Relaxed point defects in AlGaSb2 (I-42d)

Each is one defect in a periodic cell, named by the atoms that it adds and removes. Nearby atoms may have rearranged, and its site needn't be the most stable one. Unless it was free, the lattice is the bulk crystal's, which may come from another functional.

One interstitial H atom (Al12Ga12HSb24, charge -1), loosely relaxed in r2SCAN+rVV10:
49
Lattice="3.0706 -9.2117 -6.1138 3.0706 9.2117 -6.1138 9.2117 -3.0706 6.1138" pbc="T T T"
Ga 9.129 -0.103 -9.146
Al 6.065 2.998 -9.128
Sb 7.457 -1.661 -7.806
Sb 4.558 -4.683 -7.61
Sb 4.413 1.672 -7.496
Ga 6.081 0.012 -6.261
Al 9.11 -3.011 -6.209
Ga 6.126 -6.166 -6.092
Ga 12.237 -0.028 -6.11
Sb 4.601 -7.704 -4.56
Sb 7.694 -4.626 -4.617
Sb 13.774 -4.577 -4.599
Sb 10.732 -1.593 -4.602
Sb 4.635 -1.533 -4.615
Sb 7.68 1.447 -4.649
Sb 4.893 4.575 -4.619
Al 2.835 5.739 -3.445
Al 9.209 -6.183 -3.074
Ga 6.168 -3.086 -3.116
Al 3.083 -0.031 -3.067
Al 9.227 -0.031 -3.081
Ga 6.235 2.969 -3.065
Al 9.195 6.108 -3.096
Ga 12.322 -3.027 -3.012
Sb 7.639 -7.743 -1.558
Sb 4.636 -4.617 -1.603
Sb 10.745 -4.61 -1.55
Sb 10.678 1.621 -1.568
Sb 7.613 4.623 -1.56
Sb 10.684 -10.782 -1.511
Sb 1.54 -1.577 -1.538
Sb 7.668 -1.555 -1.541
Sb 4.602 1.544 -1.536
Ga 3.184 -3.047 -0.074
Al 6.139 -6.162 -0.027
Al 12.272 -6.149 0.002
Ga 9.221 -3.076 -0.028
Al 6.167 0.027 -0.004
Ga 9.166 3.165 -0.035
Al 12.283 6.125 -0.011
Al 12.002 0.4 0.373
Sb 10.73 -7.715 1.512
Sb 7.7 -4.622 1.497
Sb 4.619 -1.508 1.514
Sb 7.735 1.543 1.521
H 11.199 1.545 1.515
Sb 10.695 -1.572 1.576
Ga 9.222 -6.164 3.021
Ga 9.159 -0.064 3.105

One interstitial H atom (Al12Ga12HSb24, atomic moments summing to 0.5 μB), loosely relaxed in r2SCAN+rVV10:
49
Lattice="3.0706 -9.2117 -6.1138 3.0706 9.2117 -6.1138 9.2117 -3.0706 6.1138" pbc="T T T"
Al 6.154 -3.034 -9.208
Ga 9.25 -0.077 -9.084
Al 6.061 3.119 -9.081
Sb 4.61 -4.572 -7.697
Sb 7.691 -1.577 -7.584
Sb 4.551 1.53 -7.583
Ga 6.316 -6.007 -6.31
Al 3.1 -3.056 -6.128
Al 9.247 -3.089 -6.07
Ga 6.159 0.013 -6.128
H 5.428 -6.982 -5.419
Sb 7.687 -4.597 -4.565
Sb 13.753 -4.636 -4.611
Sb 4.631 -1.514 -4.593
Sb 10.787 -1.523 -4.566
Sb 7.711 1.541 -4.627
Sb 4.629 4.616 -4.594
Sb 4.258 -8.016 -4.208
Al 9.228 -6.153 -3.07
Ga 6.145 -3.054 -3.075
Ga 12.292 -3.072 -3.052
Al 3.08 0.02 -3.073
Al 9.223 0.007 -3.061
Ga 6.214 3.095 -3.126
Sb 4.696 1.561 -1.622
Sb 10.737 -10.705 -1.524
Sb 7.705 -7.69 -1.527
Sb 4.624 -4.569 -1.526
Sb 10.751 -4.596 -1.529
Sb 1.551 -1.53 -1.534
Sb 7.684 -1.549 -1.532
Sb 10.753 1.562 -1.531
Sb 7.688 4.609 -1.539
Ga 9.221 -9.197 0.023
Al 6.173 -6.128 -0.027
Ga 3.072 -3.063 -0.008
Ga 9.215 -3.076 -0.007
Al 6.141 0.005 -0.027
Al 12.24 0.01 0.037
Ga 9.181 3.047 -0.022
Al 12.207 6.085 -0.037
Sb 10.752 -7.65 1.522
Sb 7.694 -4.595 1.533
Sb 4.589 -1.52 1.51
Sb 10.703 -1.534 1.547
Sb 7.681 1.519 1.514
Al 6.146 -3.045 3.041
Ga 9.223 -6.126 3.051
Ga 9.203 0.009 3.059

One interstitial H atom (Al32Ga32HSb64, charge +1), relaxed in r2SCAN+rVV10:
129
Lattice="0 -12.2822 -12.2277 -12.2822 0 -12.2277 12.2822 0 -12.2277" pbc="T T T"
Sb -1.552 -10.778 -32.083
Al 3.068 -9.214 -30.553
Sb -4.603 -10.76 -29.056
Sb 1.519 -10.749 -29.034
Sb -1.516 -7.677 -29.038
Ga 0.001 -9.211 -27.508
Ga 6.136 -9.216 -27.51
Al 3.066 -6.143 -27.507
Sb -7.613 -10.763 -26.048
Sb -1.533 -10.733 -25.982
Sb 4.603 -10.734 -25.983
Sb -4.593 -7.69 -25.986
Sb 1.533 -7.693 -25.981
Sb -1.532 -4.59 -25.985
Ga -3.061 -9.211 -24.456
Ga 3.068 -9.215 -24.456
Ga 9.194 -9.215 -24.457
Al -0.004 -6.145 -24.454
Al 6.135 -6.14 -24.451
Ga 3.063 -3.086 -24.454
H -9.878 -10.089 -23.724
Sb -4.576 -10.75 -22.924
Sb 1.55 -10.749 -22.927
Sb 7.683 -10.747 -22.926
Sb -1.55 -7.679 -22.925
Sb 4.586 -7.677 -22.928
Sb -7.649 -7.629 -22.888
Sb -4.587 -4.605 -22.917
Sb 1.545 -4.611 -22.926
Sb -1.584 -1.568 -22.913
Sb -10.962 -10.992 -22.665
Al -6.128 -9.236 -21.393
Al 0 -9.214 -21.397
Al 6.135 -9.209 -21.396
Ga -3.074 -6.153 -21.397
Ga 3.07 -6.142 -21.399
Ga 9.197 -6.131 -21.388
Al -0.008 -3.09 -21.391
Al 6.144 -3.073 -21.39
Al 12.213 -9.136 -21.327
Ga 3.125 -0.097 -21.299
Sb -7.671 -10.76 -19.851
Sb -1.536 -10.76 -19.868
Sb 4.604 -10.764 -19.872
Sb -4.615 -7.666 -19.869
Sb 1.534 -7.66 -19.872
Sb 7.672 -7.663 -19.869
Sb -10.737 -7.645 -19.851
Sb -7.677 -4.619 -19.862
Sb -1.547 -4.631 -19.864
Sb 4.607 -4.625 -19.871
Sb -4.612 -1.523 -19.865
Sb 1.517 -1.567 -19.822
Al -3.079 -9.217 -18.342
Al 3.072 -9.208 -18.348
Al 9.21 -9.202 -18.336
Ga -0.005 -6.15 -18.343
Ga -6.145 -6.146 -18.339
Ga 6.143 -6.137 -18.342
Ga 12.275 -6.128 -18.331
Al -3.075 -3.072 -18.336
Al 3.085 -3.096 -18.315
Al 9.209 -3.071 -18.335
Ga -0.002 -0.002 -18.323
Ga 6.15 -0.01 -18.331
Sb -4.624 -10.747 -16.809
Sb 1.518 -10.747 -16.828
Sb -7.663 -7.676 -16.808
Sb -1.533 -7.678 -16.816
Sb 4.621 -7.675 -16.82
Sb -10.762 -4.602 -16.808
Sb -4.626 -4.608 -16.813
Sb 1.506 -4.608 -16.815
Sb 7.662 -4.608 -16.811
Sb -7.662 -1.537 -16.812
Sb -1.526 -1.54 -16.806
Sb 4.624 -1.538 -16.807
Ga -0.014 -9.232 -15.311
Ga 6.186 -9.192 -15.328
Al -3.078 -6.143 -15.281
Al 3.079 -6.12 -15.303
Al 9.218 -6.137 -15.286
Ga -6.143 -3.072 -15.283
Ga -0.002 -3.07 -15.278
Ga 6.146 -3.073 -15.284
Al -3.069 -0.002 -15.274
Al 3.071 -0.004 -15.279
Al 9.205 -0.006 -15.286
Sb -1.548 -10.726 -13.76
Sb -4.615 -7.69 -13.757
Sb 1.486 -7.646 -13.803
Sb -7.678 -4.591 -13.758
Sb -1.546 -4.587 -13.758
Sb 4.608 -4.59 -13.752
Sb -10.737 -1.557 -13.761
Sb -4.613 -1.55 -13.754
Sb 1.533 -1.551 -13.753
Sb 7.674 -1.553 -13.754
Ga 3.337 -8.941 -12.505
Al 12.206 -0.077 -12.271
Al -0.014 -6.117 -12.208
Al 6.169 -6.121 -12.233
Ga -3.076 -3.067 -12.224
Ga 3.075 -3.064 -12.228
Ga 9.197 -3.088 -12.235
Al -6.127 -0.001 -12.205
Al -0.001 -0.001 -12.222
Al 6.137 -0.003 -12.227
Sb -1.575 -7.663 -10.708
Sb -4.596 -4.603 -10.7
Sb 1.545 -4.591 -10.698
Sb -7.691 -1.549 -10.708
Sb -1.554 -1.535 -10.699
Sb 4.591 -1.536 -10.697
Ga 3.051 -6.113 -9.162
Al -0.008 -3.065 -9.162
Al 6.137 -3.071 -9.167
Ga -3.064 -0.004 -9.161
Ga 3.068 -0.002 -9.172
Ga 9.193 -0.002 -9.173
Sb -1.539 -4.62 -7.639
Sb -4.605 -1.522 -7.64
Sb 1.534 -1.52 -7.642
Al 3.066 -3.068 -6.11
Ga -0.006 -0.004 -6.119
Ga 6.135 0 -6.116
Sb -1.521 -1.534 -4.585
Ga -0.005 -3.069 -3.062
Al 3.056 -0.001 -3.074
